Relaxed structures from a DFT study of gaseous Ru(allyl)Cl(CO)3; name: (allyl)tricarbonylchlororuthenium

They can include metastable forms and fragments. An ion may have rearranged or come apart. Learned potentials proposed many of the starting structures.

The neutral form of Ru(allyl)Cl(CO)3 (6 C, 1 Cl, 5 H, 3 O and 1 Ru atoms, singlet), relaxed in ωB97X-D3(BJ):
16
pbc="F F F"
Ru -0.092 -0.548 0.175
C -1.068 1.414 -0.206
C 0.332 1.561 -0.342
C 1.103 0.734 -1.192
H -1.681 1.157 -1.073
H -1.563 1.973 0.592
H 0.862 2.131 0.432
H 0.705 0.411 -2.156
H 2.192 0.796 -1.111
Cl -1.231 -1.265 -1.839
C -1.626 -1.342 1.064
O -2.552 -1.79 1.542
C 0.776 -0.121 1.79
O 1.299 0.12 2.776
C 0.965 -2.151 -0.116
O 1.579 -3.079 -0.337

The cation of Ru(allyl)Cl(CO)3 (6 C, 1 Cl, 5 H, 3 O and 1 Ru atoms, charge +1, doublet), relaxed in ωB97X-D3(BJ):
16
pbc="F F F"
Ru 0.7 0.015 0.275
C -0.954 -1.508 0.215
C -1.136 -0.578 -0.836
C -1.274 0.792 -0.547
H -0.65 -2.531 -0.023
H -1.491 -1.385 1.16
H -0.939 -0.888 -1.868
H -1.828 1.116 0.339
H -1.254 1.506 -1.375
Cl 2.428 -0.954 1.379
C 1.601 -0.624 -1.376
O 2.161 -1.005 -2.274
C 1.301 1.884 -0.058
O 1.612 2.949 -0.247
C 0.026 0.485 2.095
O -0.303 0.725 3.142

The anion of Ru(allyl)Cl(CO)3 (6 C, 1 Cl, 5 H, 3 O and 1 Ru atoms, charge -1, doublet), relaxed in ωB97X-D3(BJ):
16
pbc="F F F"
Ru -0.433 -0.537 1.004
C 0.392 0.672 -2.648
C -0.297 0.959 -1.527
C 0.254 1.149 -0.164
H 1.485 0.58 -2.637
H -0.116 0.495 -3.602
H -1.392 1.024 -1.592
H 1.35 1.275 -0.189
H -0.205 2.023 0.323
Cl -2.588 0.614 1.097
C -1.294 -2.049 1.849
O -1.804 -2.943 2.358
C 0.579 0.041 2.493
O 1.322 0.284 3.343
C 0.926 -1.514 0.18
O 1.821 -2.074 -0.289
